Relaxed point defects in RuAsS (P21/c)

Each is one defect in a periodic cell, named by the atoms that it adds and removes. Nearby atoms may have rearranged, and its site needn't be the most stable one. Unless it was free, the lattice is the bulk crystal's, which may come from another functional.

One S vacancy (As24Ru24S23), relaxed in r2SCAN+rVV10:
71
Lattice="1.6087 0 11.0979 8.0561 -5.8965 -5.5557 16.1121 0 -11.1113" pbc="T T T"
As 21.362 -5.152 -14.55
As 20.23 -3.721 -11.829
As 17.917 -2.222 -10.403
S 14.777 -0.744 -10.1
Ru 16.942 -5.866 -9.981
Ru 22.912 -5.892 -9.799
Ru 14.201 -2.911 -9.464
Ru 20.115 -2.926 -9.471
S 16.356 -3.696 -9.364
As 19.179 -5.182 -9.064
As 13.246 -5.143 -9.043
As 16.956 -0.831 -7.707
S 13.667 -2.171 -7.33
S 19.628 -2.223 -7.309
Ru 15.879 -2.919 -7.198
Ru 12.977 -0.071 -6.749
S 15.288 -5.14 -6.576
S 21.19 -5.145 -6.576
As 12.171 -3.685 -6.272
As 18.078 -3.695 -6.268
As 9.863 -2.196 -4.854
As 15.762 -2.17 -4.801
S 6.72 -0.732 -4.529
S 12.663 -0.725 -4.548
Ru 8.897 -5.874 -4.408
Ru 14.795 -5.864 -4.433
Ru 20.71 -5.858 -4.426
Ru 6.148 -2.909 -3.922
Ru 12.046 -2.924 -3.911
Ru 17.964 -2.918 -3.914
S 8.311 -3.675 -3.821
S 14.212 -3.692 -3.814
S 20.137 -3.694 -3.807
As 17.001 -5.15 -3.5
As 11.103 -5.142 -3.499
As 8.781 -0.742 -2.062
As 14.665 -0.761 -2.034
S 5.638 -2.188 -1.766
S 11.545 -2.215 -1.758
S 17.464 -2.206 -1.76
Ru 19.631 -2.974 -1.656
Ru 7.811 -2.894 -1.707
Ru 13.711 -2.983 -1.649
Ru 5.062 -0.018 -1.133
Ru 10.966 -0.037 -1.132
Ru 16.879 -0.04 -1.147
S 13.141 -5.158 -1.039
S 19.035 -5.146 -1.038
As 9.963 -3.69 -0.732
As 15.922 -3.691 -0.727
As 7.697 -2.211 0.694
As 13.601 -2.199 0.706
S 4.577 -0.752 1.025
S 10.493 -0.738 1.03
Ru 12.66 -5.87 1.11
Ru 9.912 -2.91 1.635
S 6.178 -3.719 1.744
S 12.07 -3.691 1.731
As 8.977 -5.14 1.998
As 12.507 -0.752 3.468
As 6.624 -0.75 3.476
S 9.406 -2.206 3.794
Ru 5.671 -2.977 3.9
Ru 11.57 -2.981 3.892
Ru 2.9 -0.039 4.412
Ru 8.814 -0.027 4.418
S 10.986 -5.159 4.499
As 7.875 -3.699 4.827
As 5.554 -2.208 6.26
S 2.453 -0.751 6.587
As 4.475 -0.745 9.033
